Relaxed structures: I4/mmm Na2HgO2(001) on P42/mnm MgF2(100)

6 cells of Na2HgO2(001) on 5 of MgF2(100), with [2-10] along [012]; the film is strained by +2.1% and +1.0% in the plane and −0.2% along its normal. The learned potential PET-MAD placed the film on the substrate, for up to three pairs of terminations. DFT then relaxed up to 6 Å on each side of the interface, with the rest of the substrate held and the rest of the film rigid, and the same atoms of each slab alone.

The interface (80 F, 18 Hg, 40 Mg, 36 Na and 36 O atoms), relaxed in r2SCAN+rVV10:
210
Lattice="-6.0533 4.5863 0 -3.0267 -9.1727 0 0 0 51.84" pbc="T T F"
F -3.028 -7.535 6.786
F -6.054 -2.948 6.786
F -3.028 -2.948 6.786
F -6.054 1.638 6.786
F -3.028 1.638 6.786
Mg -4.541 -6.936 7.768
Mg -7.567 -2.35 7.768
Mg -4.541 -2.35 7.768
Mg -1.514 -2.35 7.768
Mg -4.541 2.237 7.768
F -6.054 -5.865 8.614
F -3.027 -5.865 8.614
F -6.054 -1.279 8.614
F -3.027 -1.279 8.614
F -6.054 3.308 8.614
F -7.567 -3.634 9.227
F -4.541 -3.633 9.227
F -1.514 -3.633 9.227
F -4.541 0.953 9.227
F -1.514 0.953 9.227
Mg -3.027 -9.17 10.105
Mg -6.054 -4.583 10.105
Mg -3.027 -4.583 10.105
Mg -6.054 0.003 10.105
Mg -3.027 0.003 10.105
F -7.567 -5.513 10.994
F -4.54 -5.513 10.994
F -7.567 -0.927 10.994
F -4.54 -0.927 10.994
F -1.514 -0.927 10.994
F -3.027 -7.798 11.515
F -6.053 -3.212 11.515
F -3.027 -3.212 11.515
F -6.053 1.375 11.515
F -3.027 1.375 11.515
Mg -4.54 -6.88 12.415
Mg -7.567 -2.293 12.415
Mg -4.54 -2.293 12.415
Mg -1.513 -2.293 12.415
Mg -4.54 2.293 12.415
F -6.053 -5.975 13.32
F -3.027 -5.975 13.32
F -6.053 -1.388 13.32
F -3.027 -1.388 13.32
F -6.053 3.198 13.32
F -7.567 -3.682 13.803
F -4.54 -3.681 13.803
F -1.513 -3.682 13.803
F -4.54 0.905 13.803
F -1.513 0.905 13.803
Mg -6.053 -4.586 14.708
Mg -3.027 -4.586 14.708
Mg -6.053 0 14.708
Mg -3.027 0 14.708
Mg 0 0 14.708
F -7.567 -5.491 15.613
F -4.54 -5.491 15.613
F -7.567 -0.905 15.613
F -4.54 -0.905 15.613
F -1.513 -0.905 15.613
F -3.027 -7.784 16.097
F -6.053 -3.198 16.097
F -3.027 -3.198 16.097
F -6.053 1.388 16.097
F -3.027 1.388 16.097
Mg -4.54 -6.88 17.002
Mg -7.567 -2.293 17.002
Mg -4.54 -2.293 17.002
Mg -1.513 -2.293 17.002
Mg -4.54 2.293 17.002
F -6.053 -5.975 17.906
F -3.027 -5.975 17.906
F -6.053 -1.388 17.906
F -3.027 -1.388 17.906
F -6.053 3.198 17.906
F -7.567 -3.682 18.39
F -4.54 -3.681 18.39
F -1.513 -3.682 18.39
F -4.54 0.905 18.39
F -1.513 0.905 18.39
Mg -6.053 -4.586 19.295
Mg -3.027 -4.586 19.295
Mg -6.053 0 19.295
Mg -3.027 0 19.295
Mg 0 0 19.295
F -7.561 -5.511 20.17
F -4.537 -5.506 20.2
F -7.568 -0.924 20.206
F -4.544 -0.931 20.184
F -1.513 -0.927 20.181
F -6.068 -3.232 20.745
F -3.031 -3.232 20.727
F -6.056 1.364 20.715
F -3 1.37 20.724
F -3.023 -7.81 20.752
Mg -4.527 -6.859 21.636
Mg -4.549 -2.304 21.614
Mg -1.518 -2.289 21.605
Mg -4.529 2.312 21.576
Mg -7.566 -2.276 21.654
F -3.047 -1.323 22.428
F -6.042 3.266 22.425
F -6.049 -5.91 22.478
F -3.025 -5.906 22.525
F -6.035 -1.322 22.495
F -4.517 1.027 23.027
F -7.578 -3.573 23.144
F -4.536 -3.557 23.145
F -1.522 -3.545 23.118
F -1.502 1.049 23.172
Mg -3.016 -0.059 23.882
Mg -6.023 0.03 23.912
Mg -6.076 4.481 23.934
Mg -6.069 -4.653 23.96
Mg -3.003 -4.631 24.021
F -1.55 -0.939 24.715
F -7.598 -5.364 24.866
F -4.549 -5.252 24.942
F -7.482 -0.72 24.867
F -4.513 -0.486 24.943
Na -3.625 -6.799 27.138
Na -2.054 -2.198 27.106
Na -6.632 -0.809 27.104
Na -5.07 3.783 27.145
Na -5.082 -3.86 27.24
Na -3.656 0.718 27.217
O -2.827 -4.55 27.448
O -7.375 -3.078 27.41
O -1.313 0.062 27.443
O -5.89 1.515 27.422
O -5.88 -6.141 27.545
O -4.342 -1.569 27.56
Hg -2.816 -4.54 29.432
Hg -7.375 -3.051 29.399
Hg -1.304 0.058 29.428
Hg -5.883 1.534 29.41
Hg -5.869 -6.119 29.517
Hg -4.339 -1.54 29.528
O -2.822 -4.551 31.411
O -7.365 -3.026 31.381
O -1.31 0.034 31.408
O -5.853 1.56 31.39
O -5.852 -6.084 31.487
O -4.338 -1.496 31.498
Na -3.576 -6.846 31.792
Na -5.097 -3.794 31.805
Na -2.064 -2.258 31.796
Na -6.611 -0.736 31.79
Na -3.585 0.791 31.805
Na -5.1 3.853 31.789
Na -5.851 -6.084 33.73
Na -2.825 -4.556 33.73
Na -7.365 -3.027 33.73
Na -4.338 -1.498 33.73
Na -1.311 0.031 33.73
Na -5.851 1.56 33.73
O -3.582 -6.849 34.096
O -5.095 -3.791 34.096
O -2.069 -2.262 34.096
O -6.609 -0.734 34.096
O -3.582 0.795 34.096
O -5.095 3.853 34.096
Hg -3.584 -6.849 36.09
Hg -5.098 -3.792 36.09
Hg -2.071 -2.263 36.09
Hg -6.611 -0.734 36.09
Hg -3.584 0.794 36.09
Hg -5.098 3.852 36.09
O -3.582 -6.849 38.085
O -5.095 -3.792 38.085
O -2.068 -2.263 38.085
O -6.608 -0.734 38.085
O -3.582 0.794 38.085
O -5.095 3.852 38.085
Na -5.851 -6.085 38.451
Na -2.825 -4.556 38.451
Na -7.365 -3.027 38.451
Na -4.338 -1.498 38.451
Na -1.311 0.03 38.451
Na -5.851 1.559 38.451
Na -3.581 -6.849 40.374
Na -5.095 -3.791 40.374
Na -2.068 -2.262 40.374
Na -6.608 -0.734 40.374
Na -3.581 0.795 40.374
Na -5.095 3.853 40.374
O -5.855 -6.084 40.728
O -2.828 -4.556 40.728
O -7.368 -3.027 40.728
O -4.341 -1.498 40.728
O -1.315 0.031 40.728
O -5.855 1.56 40.728
Hg -5.852 -6.086 42.709
Hg -2.826 -4.558 42.709
Hg -7.366 -3.029 42.709
Hg -4.339 -1.5 42.709
Hg -1.312 0.029 42.709
Hg -5.852 1.557 42.709
O -5.843 -6.087 44.699
O -2.817 -4.558 44.699
O -7.357 -3.03 44.699
O -4.33 -1.501 44.699
O -1.304 0.028 44.699
O -5.843 1.557 44.699
Na -3.576 -6.851 45.004
Na -5.089 -3.793 45.004
Na -2.062 -2.265 45.004
Na -6.602 -0.736 45.004
Na -3.576 0.793 45.004
Na -5.089 3.851 45.004

The strained slab of I4/mmm Na2HgO2(001) alone (18 Hg, 36 Na and 36 O atoms), relaxed in r2SCAN+rVV10:
90
Lattice="-6.0533 4.5863 0 -3.0267 -9.1727 0 0 0 32" pbc="T T F"
Na -3.562 -6.843 7.078
Na -8.103 -5.314 7.078
Na -5.076 -3.786 7.078
Na -2.049 -2.257 7.079
Na -6.589 -0.729 7.079
Na -3.563 0.8 7.078
O -5.832 -6.079 7.389
O -2.805 -4.551 7.39
O -7.345 -3.022 7.39
O -4.319 -1.493 7.389
O -1.292 0.036 7.39
O -5.832 1.564 7.39
Hg -5.835 -6.077 9.37
Hg -2.809 -4.548 9.371
Hg -7.349 -3.019 9.371
Hg -4.322 -1.491 9.37
Hg -1.295 0.038 9.371
Hg -5.835 1.567 9.371
O -5.839 -6.074 11.346
O -2.812 -4.546 11.347
O -7.352 -3.017 11.347
O -4.326 -1.488 11.347
O -1.299 0.041 11.347
O -5.839 1.57 11.347
Na -3.568 -6.84 11.715
Na -8.108 -5.311 11.715
Na -5.081 -3.782 11.715
Na -2.054 -2.253 11.715
Na -6.594 -0.724 11.715
Na -3.568 0.804 11.715
Na -5.838 -6.075 13.641
Na -2.811 -4.546 13.641
Na -7.351 -3.017 13.641
Na -4.324 -1.488 13.641
Na -1.298 0.04 13.641
Na -5.838 1.569 13.641
O -3.568 -6.839 14.007
O -8.108 -5.31 14.007
O -5.082 -3.782 14.007
O -2.055 -2.253 14.007
O -6.595 -0.724 14.007
O -3.568 0.805 14.007
Hg -3.57 -6.84 16.001
Hg -8.11 -5.311 16.001
Hg -5.084 -3.782 16.001
Hg -2.057 -2.253 16.001
Hg -6.597 -0.725 16.001
Hg -3.57 0.804 16.001
O -3.568 -6.84 17.996
O -8.108 -5.311 17.996
O -5.081 -3.782 17.996
O -2.055 -2.254 17.996
O -6.595 -0.725 17.996
O -3.568 0.804 17.996
Na -5.838 -6.075 18.362
Na -2.811 -4.546 18.362
Na -7.351 -3.018 18.362
Na -4.324 -1.489 18.362
Na -1.298 0.04 18.362
Na -5.838 1.569 18.362
Na -3.568 -6.839 20.285
Na -8.108 -5.31 20.285
Na -5.081 -3.782 20.285
Na -2.054 -2.253 20.285
Na -6.594 -0.724 20.285
Na -3.568 0.805 20.285
O -5.841 -6.075 20.639
O -2.814 -4.546 20.639
O -7.354 -3.017 20.639
O -4.328 -1.488 20.639
O -1.301 0.04 20.639
O -5.841 1.569 20.639
Hg -5.838 -6.077 22.62
Hg -2.812 -4.548 22.62
Hg -7.352 -3.019 22.62
Hg -4.325 -1.49 22.62
Hg -1.298 0.038 22.62
Hg -5.838 1.567 22.62
O -5.83 -6.077 24.61
O -2.803 -4.549 24.61
O -7.343 -3.02 24.61
O -4.316 -1.491 24.61
O -1.29 0.038 24.61
O -5.83 1.566 24.61
Na -3.562 -6.841 24.915
Na -8.102 -5.312 24.915
Na -5.075 -3.784 24.915
Na -2.049 -2.255 24.915
Na -6.589 -0.726 24.915
Na -3.562 0.803 24.915
